Relaxed structures: CdInAlSe4

In CdInAlSe4, one Se atom in 20 was replaced by P, S or Cl. All runs used one cell of 35 atoms, in which the atoms and the lattice relaxed.

P substituting for Se in CdInAlSe4 (I-4), 1 in 20, spin-polarized, relaxed in r2SCAN:
35
Lattice="-8.9776 -2.9865 5.5206 2.9949 -8.9971 5.5037 -3.0248 8.9679 5.4716" pbc="T T T"
Al -3 0.011 2.752
Se -1.477 -4.546 3.934
Se -4.503 -1.464 3.905
Se -1.521 1.466 3.945
In -0.013 -6.015 5.508
Cd -3 -3 5.472
In -0.041 -0.052 5.454
In -5.985 -0.009 5.476
Cd -3.024 3.002 5.519
Se -4.519 -4.504 7.046
Se -7.443 -1.483 7.049
Se -1.467 -7.498 7.072
Se 1.435 -4.545 7.09
Se -1.49 -1.509 7.066
Se -4.542 1.462 7.069
Se -4.535 7.483 7.067
Al -5.981 -2.993 8.192
Al -0.032 -3.02 8.229
Al -6.009 2.963 8.236
Se -4.475 -7.533 9.44
Se -1.524 -4.47 9.434
Se -7.52 1.511 9.412
Se -1.547 1.524 9.395
Se -10.492 4.445 9.411
Se -4.499 -1.567 9.454
P -7.288 -4.298 9.643
Cd -0.041 -0.027 10.94
Cd -6.046 -6.053 10.987
In -3.005 -3.032 11.017
Cd -6.042 -0.038 10.996
In -9.008 2.976 10.967
Se -4.464 -4.535 12.562
Se -7.593 -1.513 12.563
Se -10.465 1.549 12.595
Al -9.021 0 13.743

P substituting for Se in CdInAlSe4 (I-4), 1 in 20, spin-polarized, relaxed in PBEsol:
35
Lattice="-8.8466 -2.945 5.4821 2.948 -8.8656 5.4636 -2.9833 8.8284 5.4212" pbc="T T T"
Al -2.954 0.015 2.736
Se -4.467 -1.493 3.844
Se -1.426 -4.431 3.873
Se -1.465 1.495 3.894
Cd -2.954 -2.954 5.434
In -0.032 -0.075 5.391
In -5.897 -0.015 5.433
In -0.016 -5.926 5.465
Cd -2.982 2.957 5.484
Se -4.397 -4.474 7.025
Se -1.514 -1.45 7.041
Se -7.381 -1.426 7.029
Se -4.431 1.403 7.045
Se -4.417 7.336 7.041
Se -1.495 -7.352 7.05
Se 1.461 -4.514 7.064
Al -5.907 -2.968 8.129
Al -0.032 -2.977 8.164
Al -5.931 2.912 8.17
Se -4.375 -7.38 9.341
Se -1.534 -4.454 9.336
Se -7.453 1.433 9.307
Se -1.563 1.443 9.287
Se -10.304 4.423 9.31
Se -4.412 -1.509 9.352
P -7.239 -4.325 9.499
Cd -5.97 -5.97 10.898
In -2.963 -2.991 10.932
Cd -5.96 -0.042 10.909
Cd -0.044 -0.032 10.855
In -8.878 2.926 10.885
Se -4.458 -4.439 12.488
Se -7.44 -1.535 12.487
Se -10.364 1.563 12.537
Al -8.895 -0.011 13.635

S substituting for Se in CdInAlSe4 (I-4), 1 in 20, relaxed in r2SCAN:
35
Lattice="-8.9547 -2.9972 5.4502 2.9794 -8.9597 5.4586 -2.9677 8.9677 5.4653" pbc="T T T"
Cd -0.001 -0.006 0.006
Al -2.98 -0.013 2.733
Se -1.508 -4.529 3.897
Se -4.496 -1.463 3.9
Se -1.466 1.448 3.887
In -0.006 -5.976 5.451
Cd -3.006 -3 5.477
In -5.981 -0.01 5.468
Cd -2.967 2.983 5.464
Se -1.452 -7.46 7.025
Se -4.537 -4.505 7.047
Se 1.468 -4.474 6.984
Se -7.434 -1.499 7.035
Se -1.423 -1.483 6.986
Se -4.516 1.479 7.019
Se -4.486 7.445 7.041
Al -5.991 -3.002 8.228
Al 0.019 -2.983 8.18
Al -5.977 2.985 8.184
Se -4.479 -7.523 9.342
Se -1.486 -4.439 9.349
Se -4.45 -1.534 9.346
Se -10.417 4.438 9.349
S -7.38 -4.333 9.419
Se -7.474 1.527 9.361
Se -1.499 1.523 9.355
Cd -5.991 -5.943 10.853
In -8.913 -3.003 10.876
In -2.968 -2.984 10.92
Cd -5.945 0.005 10.916
In -8.951 2.984 10.932
Se -4.445 -4.473 12.457
Se -7.489 -1.511 12.464
Se -10.415 1.506 12.495
Al -8.951 -0.013 13.639

S substituting for Se in CdInAlSe4 (I-4), 1 in 20, relaxed in PBEsol:
35
Lattice="-8.8269 -2.9553 5.412 2.9354 -8.8305 5.4199 -2.924 8.8386 5.4271" pbc="T T T"
Cd -0.001 -0.006 0.006
Al -2.938 -0.014 2.713
Se -1.455 -4.417 3.839
Se -4.466 -1.489 3.843
Se -1.412 1.474 3.83
In -0.007 -5.891 5.413
Cd -2.963 -2.957 5.436
In -5.896 -0.01 5.429
Cd -2.924 2.939 5.426
Se -1.481 -7.32 7.004
Se -4.425 -4.474 7.023
Se -7.375 -1.444 7.013
Se -1.451 -1.429 6.966
Se -4.404 1.423 6.998
Se -1.487 4.47 7.022
Se -4.374 7.304 7.019
Al 0.018 -2.94 8.123
Al -5.891 2.94 8.127
Al -5.903 -2.958 8.168
Se -4.385 -7.367 9.247
Se -1.498 -4.423 9.255
S -7.302 -4.314 9.328
Se -4.353 -1.466 9.253
Se -7.4 1.456 9.267
Se -1.51 1.454 9.262
Se -10.235 4.42 9.256
Cd -5.906 -5.857 10.781
In -8.786 -2.96 10.801
In -2.925 -2.942 10.844
Cd -5.861 0.004 10.839
In -8.823 2.939 10.856
Se -7.333 -7.398 12.375
Se -4.43 -4.375 12.401
Se -7.335 -1.523 12.407
Al -8.825 -0.013 13.543

Cl substituting for Se in CdInAlSe4 (I-4), 1 in 20, spin-polarized, relaxed in r2SCAN:
35
Lattice="-9.1171 -2.9569 5.5203 3.039 -8.9987 5.4502 -3.0983 9.008 5.4979" pbc="T T T"
Al -3.096 0.092 2.74
Se -1.504 -4.514 3.865
Se -4.563 -1.412 3.914
Se -1.632 1.581 3.889
In -0.049 -6.007 5.425
Cd -3.005 -2.964 5.425
In -6.061 -0.017 5.52
In -0.194 -0.015 5.475
Cd -3.102 3.027 5.548
Cd -3.111 8.994 5.508
Se -4.521 -4.536 6.947
Se -1.54 -7.477 6.962
Se 1.315 -4.429 6.998
Se -7.485 -1.558 7.095
Se -4.67 1.525 7.098
Se -4.686 7.576 7.124
Se -1.668 -1.481 7.158
Al -5.905 -3.02 8.135
Al -0.14 -2.955 8.237
Al -6.142 3.036 8.249
Se -4.528 -7.522 9.439
Cl -7.142 -4.412 9.351
Se -1.588 -4.441 9.447
Se -4.591 -1.523 9.443
Se -7.68 1.574 9.372
Se -1.557 1.586 9.421
Se -10.727 4.504 9.446
In -9.19 3.017 10.943
In -3.056 -2.951 10.991
Cd -6.219 -0.016 10.953
Cd -5.949 -6.151 11.147
Se -4.559 -4.425 12.557
Se -7.746 -1.449 12.563
Se -10.622 1.584 12.586
Al -9.162 0.062 13.738

Cl substituting for Se in CdInAlSe4 (I-4), 1 in 20, spin-polarized, relaxed in PBEsol:
35
Lattice="-8.9723 -2.9594 5.4333 2.9802 -8.9041 5.4017 -3.0047 8.9128 5.4294" pbc="T T T"
Al -3.03 0.046 2.694
Se -1.465 -4.447 3.797
Se -4.52 -1.472 3.828
Se -1.529 1.562 3.792
In -0.047 -5.962 5.369
Cd -2.998 -2.99 5.368
In -5.962 -0.023 5.432
In -0.175 0.046 5.482
Cd -3.012 2.975 5.459
Se -1.553 -7.387 6.934
Se -4.463 -4.536 6.938
Se 1.385 -4.473 6.97
Se -7.441 -1.505 7.012
Se -4.521 1.46 7.018
Se -4.514 7.437 7.035
Se -1.634 -1.504 7.056
Al -5.846 -2.951 8.046
Al -0.085 -2.962 8.144
Al -6.01 2.987 8.134
Se -7.55 1.499 9.226
Se -4.437 -7.411 9.274
Se -1.564 -4.466 9.292
Cl -7.139 -4.282 9.337
Se -4.447 -1.456 9.274
Se -1.525 1.505 9.26
Se -10.485 4.46 9.265
In -2.984 -2.944 10.845
Cd -6.056 -0.008 10.809
Cd -0.034 -0.007 10.827
In -9.02 2.959 10.812
Cd -5.845 -6.103 11.014
Se -4.51 -4.365 12.431
Se -7.506 -1.481 12.436
Se -10.479 1.547 12.444
Al -8.98 0.031 13.563
